Relaxed structures: Pbcn W2C(010) on P-1 Ca2V2O7(101)

2 cells of W2C(010) on 1 of Ca2V2O7(101), with [101] along [010]; the film is strained by +4.6% and −2.4% in the plane and −1.3% along its normal. The learned potential PET-MAD placed the film on the substrate, for up to three pairs of terminations. DFT then relaxed up to 6 Å on each side of the interface, with the rest of the substrate held and the rest of the film rigid, and the same atoms of each slab alone.

The interface (16 C, 16 Ca, 56 O, 16 V and 32 W atoms), relaxed in r2SCAN+rVV10:
136
Lattice="6.9153 0 0 -0.3245 7.2178 0 0 0 50.4" pbc="T T F"
O 3.728 1.116 7.506
Ca 5.85 1.218 8.271
O 1.129 1.813 8.528
V 2.56 0.858 8.678
O 1.918 6.483 8.928
O 5.548 6.729 9.631
O 5.535 2.959 9.701
O 3.378 1.235 10.293
Ca 0.791 3.172 10.511
O 3.06 3.957 10.554
V 4.203 2.744 10.735
V 6.239 6.677 11.147
Ca 2.722 6.163 11.235
O 0.404 5.375 11.288
O 0.493 0.954 11.524
O 4.763 2.652 12.319
O 4.929 6.436 12.251
O 0.947 3.08 12.816
O 2.596 0.37 13.023
O 2.957 4.828 13.332
V 1.275 1.339 13.371
Ca 5.305 4.503 13.604
Ca 4.665 0.888 13.942
O 0.077 0.565 14.211
V 1.782 4.042 14.178
O 0.448 5.014 14.504
O 2.114 2.294 14.729
O 5.176 2.798 15.259
O 4.694 6.179 15.345
O 2.569 4.405 16.006
Ca -0.027 6.465 16.227
O 2.287 7.167 16.279
V 3.383 5.882 16.437
V 5.782 2.761 16.851
O -0.038 1.477 17.009
Ca 2.276 2.178 17.061
O 6.596 4.239 17.282
O 4.471 2.465 17.943
O 3.988 5.846 18.029
O 0.135 6.349 18.559
O 1.801 3.63 18.784
O 2.496 0.86 19.078
V 0.468 4.602 19.11
Ca 4.824 0.537 19.346
Ca 3.86 4.141 19.684
V 1.3 0.076 19.921
O 6.187 3.818 19.953
O -0.033 1.048 20.247
O 1.308 5.546 20.471
O 4.371 6.051 21.001
O 4.213 2.213 21.087
O 2.087 0.44 21.749
Ca 6.407 2.5 21.969
O 1.806 3.201 22.022
V 2.901 1.917 22.18
V 4.976 6.014 22.593
O 6.072 4.729 22.751
Ca 1.47 5.431 22.804
O 6.114 0.273 23.024
O 3.665 5.717 23.686
O 3.507 1.88 23.772
O 6.569 2.384 24.302
O 0.995 6.882 24.526
O 1.691 4.113 24.82
V -0.014 0.637 24.852
Ca 4.018 3.79 25.089
Ca 3.413 0.217 25.355
V 0.501 3.301 25.655
O 5.42 7.058 25.705
O 6.101 4.229 26.141
O 0.872 1.595 26.204
O 3.339 5.51 26.599
O 4.047 2.091 26.696
O 1.403 3.654 27.642
V 2.091 5.241 27.778
Ca 5.392 5.638 27.834
O 0.819 6.37 27.756
V 4.463 1.889 28.33
O 5.573 0.619 28.469
Ca 0.874 1.284 28.491
O 5.142 3.348 29.097
O 3.031 1.567 29.174
O 2.99 5.349 29.187
Ca 2.503 3.482 30.264
O 0.504 2.392 30.507
O 0.254 4.982 30.638
V 5.927 3.624 30.876
O 4.396 0.091 31.161
C 4.221 3.771 32.076
C 0.904 0.12 32.3
W 4.606 1.663 32.441
W 0.301 2.034 32.441
W 0.884 5.418 32.366
W 3.74 5.907 32.354
C 0.782 3.696 33.717
W 5.624 4.099 33.743
W 2.833 3.439 33.781
C 4.308 0.089 33.852
W 2.262 0.376 33.947
W 6.049 7.005 33.918
W 4.601 1.633 35.287
C 2.566 1.949 35.304
W 0.52 2.26 35.334
W 0.961 5.181 35.337
W 3.764 5.773 35.305
C 5.812 5.487 35.35
W 2.33 0.402 36.79
W 2.747 3.428 36.785
W 5.623 3.992 36.786
W 6.031 7.05 36.789
C 5.998 1.913 36.86
C 2.367 5.52 36.869
C 0.888 0.109 38.298
W 4.528 1.591 38.343
W 0.542 2.234 38.345
C 4.183 3.718 38.298
W 0.908 5.2 38.343
W 3.838 5.843 38.345
C 4.345 0.108 39.831
W 2.284 0.405 39.834
W 2.785 3.418 39.833
C 0.725 3.717 39.831
W 5.579 4.014 39.834
W 6.081 7.027 39.833
W 4.572 1.621 41.315
W 0.502 2.204 41.318
W 0.952 5.23 41.315
W 3.798 5.812 41.318
C 2.536 1.911 41.382
C 5.832 5.52 41.382
W 6.482 0.023 42.615
W 2.215 0.198 42.623
W 2.862 3.632 42.615
W 5.51 3.807 42.623
C 5.991 1.913 42.955
C 2.371 5.522 42.955

The strained slab of Pbcn W2C(010) alone (16 C and 32 W atoms), relaxed in r2SCAN+rVV10:
48
Lattice="6.9153 0 0 -0.3245 7.2178 0 0 0 24" pbc="T T F"
C 0.892 0.1 6.596
C 4.187 3.709 6.595
W 4.729 1.828 6.904
W 0.361 1.983 6.903
W 1.109 5.436 6.905
W 3.655 5.592 6.903
C 4.355 0.101 8.118
C 0.735 3.709 8.119
W 2.308 0.389 8.286
W 2.78 3.421 8.29
W 5.603 3.998 8.286
W 6.076 7.03 8.291
W 4.589 1.583 9.725
C 2.543 1.904 9.742
W 0.499 2.225 9.725
W 0.969 5.192 9.725
C 5.838 5.512 9.742
W 3.794 5.835 9.724
W 2.346 0.383 11.208
W 2.741 3.425 11.208
W 5.641 3.992 11.208
W 6.036 7.034 11.209
C 6.001 1.905 11.263
C 2.381 5.513 11.263
C 0.896 0.101 12.711
C 4.191 3.71 12.711
W 4.536 1.583 12.756
W 0.55 2.226 12.758
W 0.916 5.191 12.756
W 3.846 5.835 12.758
C 4.353 0.1 14.244
W 2.292 0.397 14.247
W 2.794 3.41 14.245
C 0.733 3.709 14.244
W 5.588 4.006 14.247
W 6.089 7.019 14.245
W 4.58 1.613 15.728
W 0.51 2.196 15.731
W 0.96 5.222 15.728
W 3.806 5.804 15.731
C 2.544 1.903 15.795
C 5.84 5.512 15.795
W 6.49 0.015 17.028
W 2.223 0.19 17.036
W 2.87 3.624 17.028
W 5.518 3.799 17.036
C 5.999 1.905 17.368
C 2.379 5.514 17.368

The interface (16 C, 16 Ca, 56 O, 16 V and 32 W atoms), relaxed in r2SCAN+rVV10:
136
Lattice="6.9153 0 0 -0.3245 7.2178 0 0 0 50.4" pbc="T T F"
O 3.728 1.116 7.465
Ca 5.85 1.218 8.23
O 1.129 1.813 8.487
V 2.56 0.858 8.638
O 1.918 6.483 8.888
O 5.548 6.729 9.591
O 5.535 2.959 9.661
O 3.378 1.235 10.252
Ca 0.791 3.172 10.471
O 3.06 3.957 10.514
V 4.203 2.744 10.694
V 6.239 6.677 11.107
O 0.404 5.375 11.247
Ca 2.722 6.163 11.194
O 0.493 0.954 11.483
O 4.929 6.436 12.211
O 4.763 2.652 12.278
O 0.947 3.08 12.776
O 2.596 0.37 12.982
V 1.275 1.339 13.331
O 2.957 4.828 13.292
Ca 5.305 4.503 13.564
Ca 4.665 0.888 13.901
V 1.782 4.042 14.138
O 0.077 0.565 14.17
O 0.448 5.014 14.464
O 2.114 2.294 14.688
O 5.176 2.798 15.218
O 4.694 6.179 15.305
O 2.569 4.405 15.966
Ca -0.027 6.465 16.187
O 2.287 7.167 16.239
V 3.383 5.882 16.397
V 5.782 2.761 16.811
O -0.038 1.477 16.968
Ca 2.276 2.178 17.021
O 6.596 4.239 17.241
O 4.471 2.465 17.903
O 3.988 5.846 17.989
O 0.135 6.349 18.519
O 1.801 3.63 18.744
O 2.496 0.86 19.037
V 0.468 4.602 19.069
Ca 4.824 0.537 19.306
Ca 3.86 4.141 19.644
V 1.3 0.076 19.881
O 6.187 3.818 19.913
O -0.033 1.048 20.207
O 1.308 5.546 20.431
O 4.213 2.213 21.047
O 4.371 6.051 20.961
O 2.087 0.44 21.709
Ca 6.407 2.5 21.929
O 1.806 3.201 21.982
V 2.901 1.917 22.139
V 4.976 6.014 22.553
O 6.072 4.729 22.711
Ca 1.47 5.431 22.763
O 6.114 0.273 22.984
O 3.665 5.717 23.645
O 3.507 1.88 23.732
O 6.569 2.384 24.262
O 0.995 6.882 24.486
V -0.014 0.637 24.812
O 1.691 4.113 24.78
Ca 4.018 3.79 25.049
Ca 3.426 0.217 25.324
V 0.486 3.309 25.604
O 5.426 7.066 25.659
O 6.097 4.247 26.085
O 0.864 1.615 26.163
O 3.361 5.488 26.536
O 3.992 2.068 26.682
O 1.344 3.689 27.636
V 2.101 5.258 27.694
O 0.83 6.391 27.714
Ca 5.39 5.47 27.965
V 4.377 1.821 28.328
Ca 0.756 1.277 28.411
O 5.407 0.468 28.492
O 5.324 3.151 28.978
O 2.988 5.345 29.108
O 2.932 1.682 29.209
Ca 1.909 3.71 30.199
O 0.387 2.075 30.539
O 6.623 4.803 30.59
V 5.716 3.176 30.977
O 3.889 3.563 31.158
C 5.457 1.672 32.323
C 1.968 5.331 32.32
W 0.626 1.578 32.436
W -0.05 5.39 32.425
W 3.446 1.925 32.601
W 3.925 5.035 32.62
C 0.099 7.112 33.702
W 5.271 0.138 33.752
W 1.614 3.781 33.849
W 2.157 6.852 33.784
W 5.816 3.185 33.889
C 3.709 3.471 33.894
W 0.596 1.337 35.371
W 3.544 1.992 35.383
C 0.27 3.504 35.406
W 3.893 4.981 35.382
W -0.087 5.66 35.355
C 3.56 7.097 35.354
C 2.061 1.681 36.819
C 5.373 5.301 36.819
W 5.32 0.197 36.876
W 5.731 3.181 36.888
W 1.708 3.802 36.886
W 2.111 6.779 36.875
W 0.69 1.393 38.384
C 5.527 1.687 38.386
W 3.449 1.976 38.385
W 3.986 5.001 38.384
C 1.907 5.296 38.386
W -0.171 5.585 38.385
W 5.259 0.171 39.831
W 5.798 3.198 39.833
W 1.639 3.78 39.831
W 2.179 6.806 39.833
C 3.719 3.489 39.856
C 0.099 7.098 39.856
W 0.54 1.332 41.428
W 3.606 2.038 41.429
C 0.263 3.489 41.416
W 3.835 4.941 41.428
W -0.014 5.646 41.429
C 3.558 7.098 41.416
W 5.498 0.069 42.633
W 5.564 3.293 42.633
W 1.878 3.677 42.633
W 1.944 6.902 42.633
C 2.071 1.68 42.975
C 5.366 5.289 42.975

The strained slab of Pbcn W2C(010) alone (16 C and 32 W atoms), relaxed in r2SCAN+rVV10:
48
Lattice="6.9153 0 0 -0.3245 7.2178 0 0 0 24" pbc="T T F"
C 5.525 1.667 6.638
C 1.905 5.275 6.638
W 0.605 1.529 6.989
W 3.53 1.803 6.989
W 3.9 5.138 6.989
W -0.09 5.412 6.989
W 5.259 0.094 8.139
W 5.79 3.239 8.139
W 1.639 3.703 8.139
W 2.17 6.848 8.139
C 3.715 3.471 8.159
C 0.095 7.08 8.159
W 0.598 1.325 9.723
W 3.537 2.008 9.723
C 0.257 3.471 9.714
W 3.893 4.934 9.723
W -0.083 5.617 9.723
C 3.553 7.08 9.714
W 5.315 0.182 11.228
C 2.067 1.667 11.172
W 5.734 3.151 11.227
W 1.696 3.791 11.228
C 5.362 5.276 11.172
W 2.114 6.76 11.227
W 0.687 1.374 12.736
C 5.524 1.669 12.738
W 3.446 1.957 12.737
W 3.983 4.983 12.736
C 1.905 5.278 12.738
W -0.174 5.566 12.737
W 5.256 0.153 14.183
W 5.796 3.179 14.185
C 3.716 3.47 14.208
W 1.636 3.762 14.183
W 2.176 6.788 14.185
C 0.096 7.079 14.208
W 0.537 1.313 15.78
W 3.603 2.019 15.781
C 0.26 3.47 15.768
W 3.832 4.922 15.78
W -0.017 5.628 15.781
C 3.555 7.079 15.768
W 5.495 0.05 16.985
W 5.562 3.274 16.985
W 1.875 3.659 16.985
W 1.942 6.883 16.985
C 2.068 1.662 17.327
C 5.363 5.271 17.327
